Relaxed structures from a DFT study of these cases:
- an O vacancy with added 2 H near the interface of amorphous HfO2 on amorphous InGa3Zn2O8
- an O vacancy near the interface of amorphous HfO2 on amorphous InGa3Zn2O8

They can include metastable forms and reference structures, such as a clean host or a free molecule. Learned potentials proposed many of the starting structures, and made any amorphous part.

A periodic cell (Ga30H2Hf40In10O159Zn20, charge +4), relaxed in r2SCAN:
261
Lattice="11 0 0 0 11 0 0 0 25.96" pbc="T T T"
Ga 0.913 4.9 0.18
O 0.676 1.43 0.439
Ga 1.895 9.381 0.559
O 4.473 10.941 0.642
O 4.608 5.73 0.738
O 0.56 8.125 0.842
Zn 4.933 1.847 0.937
O 10.353 5.872 0.947
O 3.526 8.459 0.904
In 9.736 2.439 1.03
O 7.796 9.934 1.324
O 1.928 5.619 1.617
O 7.291 5.859 1.727
Zn 7.391 0.816 1.783
Zn 7.199 7.963 1.78
In 9.88 9.791 1.867
O 1.124 10.395 1.939
Zn 5.813 4.564 2.034
Ga 1.506 1.336 2.142
O 3.291 1.989 2.061
Ga 4.641 9.782 2.109
O 6.293 2.626 2.188
Zn 2.793 3.872 2.252
Ga 0.583 6.832 2.276
In 3.576 6.814 2.444
O 9.14 7.775 2.391
O 9.451 0.86 2.453
O 0.924 3.172 2.532
O 8.989 3.695 2.529
Ga 9.015 5.577 2.554
O 5.391 8.102 2.83
O 5.91 0.059 3.035
O 1.809 7.879 3.194
O 4.225 4.791 3.293
O 3.463 10.223 3.462
Zn 4.225 1.093 3.624
O 10.716 5.809 3.565
Zn 7.635 2.921 3.653
Ga 1.632 9.707 3.703
O 1.253 0.769 4.03
Ga 0.455 4.177 4.023
O 10.378 9.642 4.06
O 8.3 6 4.335
In 10.164 0.82 4.482
In 9.155 7.913 4.549
Ga 6.833 10.658 4.56
O 3.789 6.921 4.726
Ga 5.629 7.838 4.696
O 7.221 8.898 4.772
O 8.099 1.025 4.921
O 10.433 2.997 5.032
O 3.795 2.134 5.138
Ga 3.706 5.022 5.082
O 1.879 4.704 5.167
O 6.861 3.527 5.288
O 1.771 9.368 5.569
Ga 7.431 5.208 5.71
O 6.073 6.43 5.798
In 2.06 1.273 5.887
Ga 2.931 8.035 5.918
O 5.938 0.329 6.05
Zn 5.204 2.847 6.205
O 4.701 8.746 6.325
O 10.924 0.302 6.524
O 9.834 7.81 6.546
Zn 0.098 9.264 6.547
Ga 7.522 1.324 6.714
Ga 10.576 3.355 6.815
O 4.191 4.467 6.822
Zn 1.76 5.176 7.131
O 1.27 2.682 7.224
Ga 4.815 10.414 7.16
O 3.116 0.108 7.323
O 2.235 7.129 7.344
Zn 5.755 7.331 7.426
O 9.153 2.374 7.532
O 10.844 5.032 7.483
O 8.156 5.313 7.459
O 6.412 2.39 7.742
Ga 9.648 6.433 7.747
O 8.3 10.832 7.652
Ga 9.956 0.64 8.052
O 0.533 9.495 8.547
O 7.09 7.944 8.649
Ga 2.235 10.196 8.673
In 7.866 3.651 8.792
Ga 4.403 4.495 8.751
O 4.675 6.493 8.815
Ga 7.393 9.717 8.817
O 5.687 10.548 8.832
Zn 2.055 2.242 8.851
O 2.558 5.133 9.116
Ga 2.942 7.144 9.075
O 3.551 9.016 9.224
O 3.966 2.703 9.26
Zn 5.601 1.552 9.442
O 9.955 7.032 9.537
O 6.131 4.544 9.738
O 10.118 0.925 9.806
O 2.139 0.511 9.909
Ga 0.148 8.371 9.959
In 6.252 6.659 10.243
O 7.415 2.048 10.289
O 1.686 7.421 10.433
O 8.331 9.969 10.418
O 1.167 2.841 10.523
Ga 4.544 9.86 10.61
O 8.835 4.31 10.696
Ga 1.818 4.594 10.711
Ga 8.555 0.755 10.993
Zn 0.56 0.345 11.066
O 4.773 0.627 11.159
Ga 9.571 6.064 11.213
In 3.136 1.923 11.341
O 5.974 8.855 11.342
O 7.923 6.946 11.446
Zn 7.092 3.658 11.503
O 0.26 5.12 11.471
O 0.339 9.345 11.618
O 3.263 3.973 11.72
Ga 7.81 8.779 11.749
In 10.38 3.114 11.832
O 4.898 6.444 11.818
H 6.175 0.626 11.935
O 3.423 9.154 12.091
Ga 1.768 8.112 12.247
O 9.891 1.034 12.32
O 7.026 0.574 12.475
Ga 4.498 4.904 12.643
O 1.889 0.841 12.683
O 10.303 6.898 12.819
Zn 5.017 8.057 12.864
O 5.936 3.739 12.954
O 2.192 6.45 13.003
Zn 10.184 10.164 13.211
O 8.636 9.076 13.307
O 0.963 3.371 13.361
O 9.514 4.271 13.475
Zn 2.908 10.31 13.501
Hf 0.4 5.351 13.668
Zn 9.127 7.346 14.298
O 1.818 8.621 14.261
Hf 6.622 0.918 14.435
Hf 1.122 1.702 14.432
O 4.267 5.184 14.482
O 4.883 7.931 14.747
Hf 3.089 6.89 14.834
O 10.997 10.785 14.934
O 4.946 1.94 15.082
O 7.536 2.608 15.086
Hf 5.744 3.891 15.121
O 2.598 0.018 15.209
O 10.287 2.279 15.219
O 5.425 10.466 15.222
O 1.618 5.582 15.339
H 8.195 9.141 15.348
O 8.035 10.857 15.298
O 10.091 5.867 15.392
Hf 9.023 4.057 15.494
O 7.213 5.232 15.546
O 2.229 2.546 15.773
O 8.06 8.243 15.766
Hf 9.499 0.746 16.171
Hf 1.258 9.521 16.165
Hf 6.005 8.816 16.351
Hf 4.145 0.571 16.497
O 2.533 7.801 16.633
O 10.816 8.045 16.67
O 10.988 4.01 17.011
Hf 0.546 6.133 16.975
O 5.394 3.984 17.094
O 5.427 7.188 17.415
O 8.435 4.256 17.516
O 10.274 10.372 17.479
O 5.849 1.121 17.632
Hf 1.821 3.168 17.552
O 4.691 9.726 17.599
Hf 6.801 5.54 17.723
O 2.261 10.458 17.652
Hf 9.092 8.516 17.829
O 9.259 1.752 17.899
O 7.359 9.634 17.872
O 2.183 5.107 17.983
O 3.442 1.943 18.057
Hf 3.591 8.073 18.437
O 8.201 6.856 18.479
O 0.817 1.768 18.598
Hf 5.302 2.83 18.82
Hf 9.927 3.615 18.777
O 10.697 5.791 18.835
O 1.622 7.673 19.063
Hf 6.511 0.033 19.285
Hf 10.163 0.476 19.252
O 6.078 4.768 19.418
Hf 2.7 0.466 19.451
O 10.069 8.445 19.559
O 3.83 6.496 19.663
O 6.972 2.091 19.785
Hf 1.739 5.735 19.926
O 4.678 0.929 20.037
O 3.365 9.489 20.008
O 0.795 3.912 20.133
O 8.782 4.538 20.131
O 8.437 10.792 20.086
O 0.833 10.731 20.16
O 4.204 3.439 20.433
Hf 9.439 6.464 20.413
O 9.844 2.132 20.475
Hf 0.88 8.77 20.637
O 6.191 9.779 20.936
O 2.35 1.658 21.137
Hf 4.758 5.324 21.159
Hf 7.66 3.261 21.31
O 0.365 6.771 21.28
O 8.053 7.671 21.261
Hf 0.563 2.428 21.523
O 2.656 5.595 21.721
Hf 8.136 9.618 21.813
Hf 4.413 9.051 21.857
O 10.293 9.466 21.949
Hf 4.239 2.033 22.025
O 6.65 4.895 21.965
O 5.325 7.185 22.007
O 2.339 8.421 22.091
O 9.14 5.652 22.376
O 6.26 2.156 22.48
O 4.213 10.969 22.506
O 4.269 4.004 22.892
Hf 7.27 6.658 22.919
O 8.739 2.851 22.964
O 0.532 3.562 23.121
Hf 1.704 6.754 23.104
O 0.447 0.993 23.233
O 7.302 8.68 23.489
O 8.706 10.79 23.468
Hf 10.693 10.198 23.755
Hf 9.665 4.449 23.915
O 3.228 1.753 24.028
O 0.419 8.248 23.967
O 4.337 8.931 24.002
Hf 7.172 2.183 24.391
O 3.177 6.363 24.402
O 0.371 5.827 24.501
O 5.872 5.957 24.465
O 6.131 0.311 24.616
Hf 3.99 10.878 24.553
Hf 1.321 2.206 24.674
O 8.607 6.467 24.666
Hf 4.216 4.482 24.787
O 1.986 10.368 24.986
O 8.102 3.888 25.135
Hf 7.553 9.972 25.16
O 5.502 3.002 25.381
Hf 10.258 7.395 25.385
Hf 4.718 7.472 25.352
O 10.736 3.531 25.519
O 2.4 3.843 25.535
O 9.647 9.423 25.471
Zn 7.283 5.49 25.82
O 8.235 1.234 25.89
O 6.39 8.367 25.943

A periodic cell (Ga30H2Hf40In10O159Zn20, charge +4), relaxed in r2SCAN:
261
Lattice="11 0 0 0 11 0 0 0 25.96" pbc="T T T"
Ga 0.911 4.907 0.165
O 0.677 1.442 0.446
Ga 1.885 9.4 0.564
O 4.469 10.95 0.652
O 4.597 5.737 0.753
Zn 4.935 1.855 0.932
O 10.357 5.889 0.943
O 0.516 8.175 0.871
O 3.51 8.467 0.911
In 9.743 2.448 1.035
O 7.806 9.93 1.323
O 1.92 5.638 1.607
O 7.288 5.863 1.729
Zn 7.397 0.812 1.783
Zn 7.192 7.966 1.777
In 9.885 9.784 1.868
Zn 5.795 4.578 2.021
O 1.137 10.416 1.956
Ga 1.508 1.351 2.146
O 3.292 2.004 2.064
Ga 4.636 9.791 2.114
O 6.277 2.644 2.2
Zn 2.791 3.89 2.233
Ga 0.577 6.845 2.275
In 3.568 6.827 2.446
O 9.123 7.771 2.419
O 9.453 0.861 2.457
O 0.926 3.184 2.539
O 8.997 3.711 2.534
Ga 9.011 5.598 2.56
O 5.385 8.111 2.838
O 5.915 0.069 3.041
O 1.802 7.889 3.206
O 4.208 4.809 3.307
O 3.471 10.233 3.483
Zn 4.227 1.112 3.62
Zn 7.625 2.946 3.642
O 10.715 5.82 3.567
Ga 1.639 9.722 3.712
O 1.247 0.783 4.045
Ga 0.445 4.187 4.021
O 10.366 9.651 4.076
O 8.304 6.008 4.357
In 10.155 0.827 4.486
In 9.142 7.928 4.568
Ga 6.822 10.671 4.575
O 3.779 6.942 4.745
Ga 5.615 7.85 4.702
O 7.204 8.911 4.803
O 8.089 1.038 4.926
O 10.436 3.005 5.043
O 3.788 2.149 5.138
Ga 3.683 5.043 5.09
O 1.861 4.714 5.184
O 6.872 3.535 5.3
O 1.76 9.396 5.586
Ga 7.424 5.224 5.725
O 6.06 6.442 5.808
In 2.046 1.309 5.891
Ga 2.915 8.058 5.928
O 5.926 0.352 6.068
Zn 5.193 2.882 6.188
O 4.682 8.772 6.349
O 10.893 0.325 6.551
O 9.822 7.835 6.575
Zn 0.078 9.299 6.556
Ga 7.509 1.376 6.702
Ga 10.567 3.375 6.822
O 4.165 4.479 6.838
Zn 1.739 5.196 7.138
O 1.258 2.697 7.25
Ga 4.792 10.445 7.169
O 3.098 0.155 7.347
O 2.208 7.149 7.349
Zn 5.748 7.358 7.428
O 9.132 2.412 7.536
O 10.825 5.05 7.508
O 8.133 5.351 7.484
O 6.397 2.44 7.733
O 8.262 10.879 7.667
Ga 9.636 6.456 7.775
Ga 9.919 0.68 8.077
O 0.523 9.522 8.576
O 7.051 7.995 8.672
Ga 2.212 10.241 8.688
In 7.861 3.686 8.81
Ga 4.382 4.517 8.762
O 4.658 6.518 8.813
Ga 7.37 9.766 8.83
Zn 2.047 2.28 8.878
O 5.644 10.597 8.874
O 2.536 5.148 9.127
Ga 2.928 7.162 9.067
O 3.523 9.044 9.223
O 3.956 2.72 9.319
Zn 5.606 1.613 9.401
O 9.928 7.048 9.579
O 6.108 4.571 9.74
O 10.069 0.965 9.83
O 2.17 0.537 9.961
Ga 0.147 8.368 9.962
In 6.233 6.673 10.243
O 7.389 2.085 10.281
O 1.692 7.43 10.441
O 8.33 9.993 10.427
O 1.135 2.892 10.537
Ga 4.519 9.867 10.597
O 8.795 4.355 10.73
Ga 1.77 4.663 10.733
Zn 0.526 0.41 11.045
Ga 8.457 0.776 11.094
O 4.786 0.652 11.232
Ga 9.516 6.096 11.294
O 5.935 8.886 11.344
In 3.092 1.995 11.395
Zn 7.069 3.666 11.523
O 0.217 5.186 11.518
O 7.882 7.019 11.472
O 0.348 9.333 11.629
O 3.219 4.035 11.736
Ga 7.749 8.835 11.729
H 5.726 0.652 11.772
O 4.875 6.465 11.814
In 10.349 3.126 11.858
O 3.424 9.216 12.1
O 9.896 1.025 12.331
Ga 1.815 8.142 12.252
O 6.971 0.558 12.434
O 1.895 0.866 12.712
Ga 4.489 4.926 12.656
O 5.882 3.708 12.945
Zn 4.997 8.073 12.869
O 2.151 6.476 13.014
O 10.135 6.89 12.968
Zn 10.364 10.141 13.177
O 8.632 9.168 13.317
O 0.926 3.379 13.377
O 9.472 4.232 13.49
Zn 2.906 10.344 13.57
Hf 0.363 5.355 13.71
H 8.227 9.786 14.019
Hf 6.573 0.917 14.346
O 1.853 8.663 14.26
Hf 1.112 1.719 14.483
O 4.255 5.181 14.488
Zn 9.024 7.231 14.521
O 4.915 7.902 14.733
Hf 3.096 6.898 14.846
O 10.997 10.748 14.918
O 4.9 1.905 15.062
O 7.495 2.55 15.079
Hf 5.695 3.846 15.14
O 8.029 10.787 15.111
O 10.246 2.205 15.246
O 5.441 10.422 15.193
O 2.567 0.081 15.278
O 1.62 5.596 15.333
Hf 8.983 3.971 15.508
O 7.203 5.151 15.526
O 10.099 5.741 15.452
O 2.172 2.654 15.777
O 7.995 7.947 15.943
Hf 9.451 0.64 16.141
Hf 1.256 9.499 16.205
Hf 6.141 8.773 16.298
Hf 4.218 0.48 16.534
O 2.586 7.82 16.62
O 10.846 7.974 16.629
Hf 0.545 6.057 16.993
O 0.003 3.938 17.063
O 5.363 3.995 17.097
O 5.449 7.2 17.409
O 10.35 10.309 17.421
O 8.426 4.221 17.527
O 5.898 1.148 17.607
Hf 1.84 3.132 17.61
Hf 6.808 5.561 17.701
Hf 9.077 8.434 17.74
O 4.843 9.735 17.652
O 2.358 10.33 17.688
O 7.476 9.698 17.813
O 9.269 1.669 17.872
O 3.464 1.886 18.027
O 2.196 5.094 17.975
Hf 3.634 8.105 18.422
O 0.871 1.648 18.583
O 8.195 6.819 18.578
Hf 5.317 2.825 18.811
Hf 9.911 3.555 18.779
O 10.702 5.767 18.849
O 1.646 7.665 19.059
Hf 10.183 0.395 19.227
Hf 6.527 0.015 19.255
O 6.1 4.763 19.401
Hf 2.715 0.434 19.453
O 10.073 8.435 19.524
O 3.846 6.499 19.642
O 6.984 2.09 19.78
Hf 1.751 5.727 19.911
O 4.697 0.933 20.024
O 3.42 9.482 20.017
O 0.847 3.853 20.066
O 8.436 10.792 20.094
O 8.822 4.498 20.163
O 0.853 10.69 20.172
O 9.892 2.07 20.435
O 4.206 3.439 20.416
Hf 9.421 6.457 20.401
Hf 0.854 8.732 20.618
O 6.193 9.769 20.911
O 2.365 1.63 21.139
Hf 4.759 5.332 21.133
Hf 7.636 3.267 21.309
O 0.363 6.743 21.279
O 8.058 7.677 21.281
Hf 0.579 2.403 21.5
O 2.664 5.59 21.706
Hf 8.124 9.624 21.806
Hf 4.42 9.05 21.852
O 10.275 9.451 21.948
Hf 4.245 2.03 22.013
O 6.64 4.903 21.96
O 5.32 7.182 22.007
O 2.34 8.412 22.075
O 9.121 5.658 22.388
O 6.257 2.153 22.488
O 4.234 10.97 22.51
O 8.742 2.841 22.943
O 4.267 3.998 22.88
Hf 7.262 6.667 22.922
O 0.529 3.55 23.098
Hf 1.71 6.756 23.087
O 0.448 0.987 23.228
O 7.261 8.695 23.486
O 8.694 10.796 23.468
Hf 10.683 10.196 23.74
Hf 9.675 4.437 23.886
O 3.228 1.756 24.025
O 0.44 8.256 23.972
O 4.316 8.932 24.012
Hf 7.178 2.184 24.389
O 3.173 6.354 24.4
O 0.368 5.827 24.486
O 5.863 5.958 24.475
O 6.132 0.318 24.634
Hf 3.994 10.881 24.553
Hf 1.321 2.2 24.669
O 8.592 6.513 24.675
Hf 4.215 4.479 24.768
O 1.986 10.392 24.997
O 8.1 3.906 25.102
Hf 7.546 9.962 25.152
O 5.508 3.009 25.382
Hf 10.261 7.397 25.373
Hf 4.704 7.472 25.354
O 10.735 3.536 25.513
O 2.398 3.843 25.534
O 9.637 9.421 25.452
Zn 7.292 5.499 25.817
O 8.235 1.258 25.907
O 6.371 8.374 25.953

A periodic cell (Ga30H2Hf40In10O159Zn20, charge +3, net moment 1 μB), relaxed in r2SCAN:
261
Lattice="11 0 0 0 11 0 0 0 25.96" pbc="T T T"
Ga 0.897 4.888 0.175
O 0.669 1.421 0.43
Ga 1.878 9.373 0.554
O 4.432 10.936 0.634
O 4.585 5.72 0.736
O 0.541 8.12 0.841
Zn 4.911 1.838 0.935
O 10.338 5.859 0.939
O 3.506 8.452 0.902
In 9.728 2.439 1.03
O 7.78 9.937 1.317
O 1.908 5.611 1.612
O 7.263 5.852 1.717
Zn 7.378 0.82 1.77
Zn 7.169 7.96 1.777
In 9.868 9.788 1.848
O 1.117 10.392 1.931
Zn 5.79 4.558 2.036
Ga 1.492 1.329 2.139
O 3.273 1.989 2.061
Ga 4.614 9.778 2.107
O 6.274 2.62 2.175
Zn 2.772 3.867 2.261
Ga 0.563 6.824 2.272
O 9.438 0.857 2.435
O 9.112 7.768 2.364
O 0.893 3.168 2.513
O 8.958 3.692 2.52
Ga 8.984 5.573 2.546
In 3.554 6.809 2.45
O 5.363 8.094 2.835
O 5.881 0.057 3.008
O 1.788 7.874 3.184
O 4.204 4.793 3.294
O 3.443 10.222 3.465
Zn 4.201 1.092 3.635
O 10.683 5.808 3.557
Zn 7.609 2.905 3.654
Ga 1.613 9.701 3.703
O 1.238 0.77 4.025
Ga 0.424 4.173 4.009
O 10.364 9.64 4.029
O 8.255 6.007 4.317
In 10.141 0.816 4.467
In 9.123 7.922 4.517
Ga 6.806 10.649 4.529
O 3.751 6.915 4.738
Ga 5.592 7.833 4.712
O 7.19 8.892 4.758
O 8.065 1.024 4.892
O 10.392 2.993 5.006
O 3.76 2.169 5.124
O 1.843 4.701 5.149
Ga 3.668 5.016 5.083
O 6.806 3.53 5.273
O 1.748 9.352 5.566
Ga 7.387 5.208 5.689
O 6.036 6.431 5.822
In 2.034 1.295 5.893
Ga 2.897 8.019 5.949
O 5.898 0.317 6.012
Zn 5.151 2.877 6.218
O 4.671 8.725 6.343
O 10.898 0.308 6.504
O 9.805 7.831 6.502
Zn 0.079 9.274 6.542
Ga 7.471 1.303 6.689
Ga 10.524 3.354 6.79
O 4.106 4.488 6.858
Zn 1.744 5.164 7.138
Ga 4.79 10.407 7.143
O 1.226 2.709 7.216
O 3.1 0.118 7.309
O 10.815 5.035 7.439
O 8.126 5.3 7.431
O 2.199 7.122 7.38
O 9.101 2.36 7.496
Zn 5.694 7.303 7.468
O 8.262 10.813 7.633
O 6.351 2.364 7.724
Ga 9.619 6.43 7.659
Ga 9.915 0.632 8.026
O 0.511 9.525 8.54
In 7.807 3.623 8.75
O 7.067 7.911 8.675
Ga 2.205 10.259 8.678
Ga 4.333 4.522 8.8
Ga 7.355 9.699 8.804
O 5.656 10.524 8.811
Zn 1.947 2.369 8.893
O 4.62 6.51 8.895
Ga 2.868 7.161 9.135
O 2.483 5.158 9.185
O 3.908 2.726 9.289
O 3.467 9.034 9.263
Zn 5.521 1.511 9.414
O 9.953 7.042 9.44
O 6.104 4.544 9.747
O 10.063 0.943 9.778
O 2.067 0.606 9.883
Ga 0.133 8.4 9.945
O 7.336 2.02 10.266
In 6.264 6.648 10.281
O 8.312 9.961 10.412
O 1.603 7.41 10.519
O 1.053 2.959 10.563
O 8.782 4.258 10.648
Ga 4.454 9.82 10.676
Ga 1.734 4.695 10.813
Zn 0.509 0.411 11.037
Ga 8.521 0.767 10.959
Ga 9.508 5.977 10.953
O 4.713 0.604 11.145
In 3.099 1.949 11.338
O 5.949 8.81 11.348
Zn 6.953 3.596 11.458
O 8.046 6.979 11.477
O 0.135 5.276 11.572
O 0.274 9.411 11.591
O 3.207 3.998 11.744
Ga 7.77 8.792 11.729
H 6.118 0.564 11.902
In 10.305 3.147 11.913
O 5.032 6.364 11.918
O 3.38 9.116 12.127
O 9.825 1.049 12.313
O 6.964 0.495 12.45
Ga 1.476 8.001 12.438
O 1.846 0.86 12.681
Ga 4.471 4.854 12.699
Zn 4.926 8.031 12.868
O 5.872 3.61 12.985
O 2.265 6.386 13.046
O 10.704 7.268 13.237
Zn 10.308 10.204 13.153
O 8.62 9.145 13.337
O 0.922 3.392 13.369
O 9.482 4.359 13.528
Zn 2.867 10.313 13.492
Hf 0.358 5.39 13.781
H 8.194 9.756 14.022
O 1.888 8.628 14.319
Hf 6.551 0.927 14.396
Hf 1.12 1.73 14.45
O 4.268 5.132 14.538
Zn 9.394 7.507 14.681
O 4.925 7.877 14.764
Hf 3.127 6.857 14.868
O 10.995 10.763 14.915
O 4.908 1.889 15.127
O 7.52 2.538 15.124
O 8.04 10.812 15.107
O 2.591 0.055 15.223
O 10.257 2.242 15.224
Hf 5.705 3.829 15.18
O 5.47 10.413 15.229
O 1.633 5.569 15.387
Hf 8.981 4.019 15.538
O 10.112 5.773 15.522
O 7.188 5.138 15.59
O 2.198 2.632 15.757
O 8.035 7.993 15.959
Hf 9.455 0.684 16.126
Hf 1.274 9.506 16.169
Hf 6.139 8.73 16.298
Hf 4.187 0.433 16.548
O 10.828 8.007 16.598
O 2.554 7.772 16.659
Hf 0.596 6.11 17.039
O 0.026 3.955 17.074
O 5.357 3.974 17.138
O 5.454 7.16 17.432
O 10.299 10.324 17.425
O 5.872 1.106 17.636
Hf 1.849 3.135 17.577
O 8.446 4.231 17.557
O 4.802 9.675 17.632
O 2.351 10.377 17.65
Hf 6.813 5.533 17.745
Hf 9.05 8.457 17.768
O 9.275 1.697 17.868
O 7.429 9.674 17.857
O 3.456 1.874 18.035
O 2.222 5.074 18.015
Hf 3.638 8.058 18.43
O 0.864 1.678 18.59
O 8.189 6.82 18.596
Hf 5.299 2.795 18.831
Hf 9.943 3.566 18.794
O 10.707 5.753 18.861
O 1.635 7.624 19.052
Hf 10.173 0.41 19.215
Hf 6.522 0.002 19.279
O 6.114 4.719 19.448
Hf 2.699 0.438 19.455
O 10.085 8.415 19.531
O 3.852 6.479 19.675
O 6.976 2.063 19.787
Hf 1.754 5.7 19.945
O 4.677 0.917 20.041
O 3.384 9.461 20.007
O 0.825 3.858 20.118
O 0.841 10.68 20.145
O 8.444 10.776 20.095
O 8.827 4.495 20.176
O 9.877 2.068 20.441
O 4.186 3.426 20.43
Hf 9.427 6.453 20.41
Hf 0.865 8.725 20.614
O 6.191 9.761 20.932
O 2.346 1.618 21.143
Hf 4.76 5.31 21.168
Hf 7.626 3.264 21.298
O 0.369 6.737 21.288
O 8.06 7.673 21.285
Hf 0.558 2.385 21.518
O 2.664 5.578 21.736
Hf 8.136 9.616 21.815
Hf 4.408 9.034 21.852
O 10.291 9.447 21.948
Hf 4.229 2.015 22.025
O 6.643 4.892 21.988
O 5.322 7.174 22.011
O 2.332 8.404 22.085
O 9.127 5.663 22.394
O 6.244 2.14 22.478
O 4.213 10.953 22.505
O 8.727 2.841 22.936
O 4.264 3.985 22.894
Hf 7.264 6.664 22.931
O 0.513 3.543 23.106
Hf 1.694 6.748 23.103
O 0.442 0.977 23.227
O 7.277 8.687 23.492
O 8.706 10.782 23.47
Hf 10.694 10.18 23.752
Hf 9.659 4.43 23.892
O 3.212 1.735 24.022
O 0.412 8.232 23.969
O 4.315 8.916 24.003
Hf 7.158 2.176 24.383
O 3.162 6.352 24.405
O 0.355 5.812 24.494
O 5.855 5.952 24.469
Hf 3.971 10.861 24.55
O 6.115 0.305 24.62
Hf 1.308 2.198 24.669
O 8.579 6.483 24.68
Hf 4.205 4.475 24.788
O 1.96 10.35 24.971
O 8.088 3.885 25.107
Hf 7.542 9.969 25.157
O 5.49 2.992 25.376
Hf 10.243 7.38 25.384
Hf 4.701 7.463 25.357
O 10.721 3.52 25.511
O 2.384 3.834 25.523
O 9.638 9.414 25.466
Zn 7.27 5.475 25.816
O 8.227 1.235 25.877
O 6.366 8.371 25.944
